Relaxed surfaces of WO3 (P-1)

Miller indices refer to the conventional cell with roughly a = 7.4 Å, b = 7.5 Å, c = 7.7 Å, alpha = 89.0°, beta = 89.3°, gamma = 89.4°. A slab's termination, or an adsorbate's site, needn't be the most stable one. Unless it was free, the lattice is the bulk crystal's, which may come from another functional.

A (001) slab (48 O and 16 W atoms), relaxed in r2SCAN with the first 28 atoms held:
64
Lattice="7.357 0 0 0.0873 7.532 0 0 0 30.2892" pbc="T T F"
W 5.721 0.053 12.949
O 0.161 0.473 12.959
W 2.047 4.213 12.974
O 3.898 4.247 12.965
O 5.984 5.808 13.011
O 2.267 2.174 13.065
O 5.442 2.046 13.407
O 0.218 3.746 13.445
O 1.805 5.947 13.358
W 2.052 0.438 13.454
W 5.726 3.812 13.468
O 3.929 7.517 13.478
O 5.952 0.002 15.105
O 2.302 3.939 15.104
O 1.772 0.52 15.184
O 5.509 4.115 15.186
W 5.672 0.084 16.836
O 3.882 0.537 16.811
W 2.085 4.242 16.821
O 0.236 4.308 16.844
O 6.006 2.107 16.931
O 2.369 6.008 16.882
O 5.544 5.88 17.224
O 0.206 0.049 17.33
W 2.003 0.469 17.34
O 1.828 2.246 17.279
O 3.913 3.807 17.324
W 5.764 3.841 17.316
O 5.959 7.493 7.244
O 2.232 3.882 7.256
W 5.651 0.017 8.914
O 3.761 0.271 8.944
W 2.024 4.101 8.915
O 0.124 4.041 8.972
O 2.115 5.935 9.038
O 5.751 2.049 9.088
O 5.634 5.747 9.306
O 0.167 0.111 9.408
O 1.917 2.099 9.377
O 3.884 3.887 9.424
W 2.005 0.306 9.621
W 5.727 3.783 9.614
O 5.425 0.273 11.235
O 1.799 4.214 11.239
O 2.256 0.107 11.32
O 5.967 3.68 11.321
O 5.468 0.415 18.969
O 1.845 4.374 18.968
O 2.299 0.249 19.054
O 6.012 3.84 19.05
W 5.719 0.216 20.668
W 2.084 4.271 20.676
O 0.2 0.411 20.882
O 3.927 4.167 20.865
O 5.894 5.955 20.913
O 2.177 2.307 20.983
O 2.061 6.005 21.201
O 3.963 0.251 21.345
O 5.696 2.119 21.251
O 0.33 4.013 21.317
W 2.073 0.505 21.376
W 5.787 3.953 21.374
O 1.852 0.561 23.045
O 5.579 4.172 23.033

A (010) slab (48 O and 16 W atoms), relaxed in r2SCAN with the first 28 atoms held:
64
Lattice="7.357 0 0 -0.0917 7.7348 0 0 0 29.9365" pbc="T T F"
O 3.746 1.544 12.838
O 0.018 5.426 12.837
O 5.764 7.652 12.828
W 5.625 2.071 12.916
W 5.484 5.92 12.881
O 2.132 3.701 12.993
O 5.308 3.78 13.18
W 1.956 1.561 13.292
O 0.065 2.054 13.336
W 1.815 5.409 13.257
O 3.694 5.936 13.335
O 1.584 7.564 13.345
O 5.346 1.58 14.901
O 5.818 5.79 14.902
O 2.171 1.92 15.034
O 1.64 5.441 15.036
O 0.122 1.513 16.6
O 5.837 3.641 16.588
O 3.725 5.369 16.595
W 5.576 5.377 16.63
W 5.63 1.489 16.665
O 2.114 7.587 16.765
O 5.321 7.502 16.939
W 1.898 5.864 17.039
W 1.951 1.977 17.074
O 3.802 1.985 17.109
O 1.69 3.713 17.116
O 0.049 5.841 17.104
O 5.384 1.627 7.198
O 5.68 5.727 7.217
O 0.143 1.859 8.839
W 5.535 1.643 8.877
W 5.521 5.522 8.887
O 3.554 5.669 8.857
O 5.527 3.727 9.029
O 3.621 1.855 9.205
O 0.087 5.677 9.231
O 5.487 7.608 9.243
O 1.812 7.707 9.168
O 1.848 3.833 9.523
W 1.817 2.059 9.573
W 1.878 5.976 9.553
O 5.773 2.013 11.147
O 5.298 5.607 11.134
O 1.595 1.706 11.261
O 2.106 5.991 11.277
O 5.922 1.999 18.664
O 5.33 5.438 18.68
O 1.74 1.615 18.809
O 2.149 5.754 18.794
W 5.692 1.978 20.387
W 5.55 5.794 20.368
O 5.579 7.568 20.414
O 3.9 1.673 20.705
O 1.954 3.61 20.698
O -0.005 5.587 20.736
O 5.626 3.708 20.778
O 1.891 7.464 20.911
W 1.977 1.525 21.053
O 0.011 1.673 21.085
W 1.912 5.381 21.065
O 3.873 5.6 21.101
O 2.136 1.731 22.722
O 1.762 5.365 22.744

A (100) slab (48 O and 16 W atoms), relaxed in r2SCAN with the first 28 atoms held:
64
Lattice="7.5326 0 0 0.1315 7.7342 0 0 0 29.4534" pbc="T T F"
O 5.681 2.141 12.642
O 0.22 3.888 12.636
O 1.978 6.058 12.628
O 3.915 0.102 12.65
W 7.419 1.755 12.841
W 3.645 2.236 12.884
W 7.521 5.604 12.935
W 3.746 6.122 12.891
O 7.34 0.028 13.142
O 3.635 3.975 13.124
O 5.745 5.667 13.131
O 1.913 1.854 13.15
O 4.133 1.785 14.713
O 7.406 2.271 14.726
O 0.429 5.635 14.727
O 3.702 6.121 14.74
O 0.363 0.144 16.312
O 2.089 2.238 16.323
O 4.2 3.931 16.329
O 5.921 6.052 16.303
W 0.314 2.302 16.518
W 4.089 1.784 16.563
W 4.19 5.67 16.57
W 0.415 6.151 16.612
O 3.788 0.069 16.803
O 5.857 1.848 16.825
O 0.082 4.018 16.817
O 2.153 5.765 16.812
O 7.465 2.143 7.16
O 3.675 6.079 7.408
O 2.052 1.911 8.767
W 0.085 2.142 8.842
O 3.907 3.773 8.806
O 0.206 7.71 8.836
O 5.891 5.716 8.859
W 3.988 5.577 9.008
O 5.692 1.945 9.131
O 0.151 3.923 9.162
O 3.872 0.038 9.342
W 3.824 1.799 9.291
O 1.97 5.727 9.335
W 0.171 6.008 9.348
O 3.548 2.222 10.997
O 0.259 1.746 11.052
O 4.091 5.648 11.061
O 7.379 6.201 11.063
O 0.456 1.705 18.39
O 3.744 2.258 18.392
O 7.575 6.16 18.401
O 4.287 5.684 18.457
O 3.831 0.134 20.111
W 0.131 1.897 20.106
O 5.865 2.179 20.119
W 4.01 6.107 20.162
O 0.151 3.982 20.291
O 2.143 5.96 20.322
W 3.847 2.329 20.445
O 0.096 0.196 20.618
O 1.944 2.189 20.595
O 3.927 4.133 20.647
W 0.217 5.764 20.611
O 5.783 5.995 20.686
O 4.16 1.827 22.046
O 0.369 5.763 22.293
